Relaxed crystal structures

NaMgF3 (P213), relaxed in r2SCAN:
{"group": "P2_13", "cell": {"a": 6.185}, "sites": [["Mg", "4a", 0.0975, 0.0975, 0.0975], ["Na", "4a", 0.3776, 0.3776, 0.3776], ["F", "12b", 0.015, 0.2989, 0.3396]]}

NaBeF3 (P213), relaxed in r2SCAN:
{"group": "P2_13", "cell": {"a": 6.317}, "sites": [["Na", "4a", 0.0673, 0.0673, 0.0673], ["Be", "4a", 0.4512, 0.4512, 0.4512], ["F", "12b", 0.9986, 0.2162, 0.3939]]}

KNa3Mg4F12 (Im-3), relaxed in r2SCAN:
{"group": "Im-3", "cell": {"a": 7.734}, "sites": [["K", "2a", 0, 0, 0], ["Na", "6b", 0, 0.5, 0.5], ["Mg", "8c", 0.25, 0.25, 0.25], ["F", "24g", 0, 0.2892, 0.2089]]}
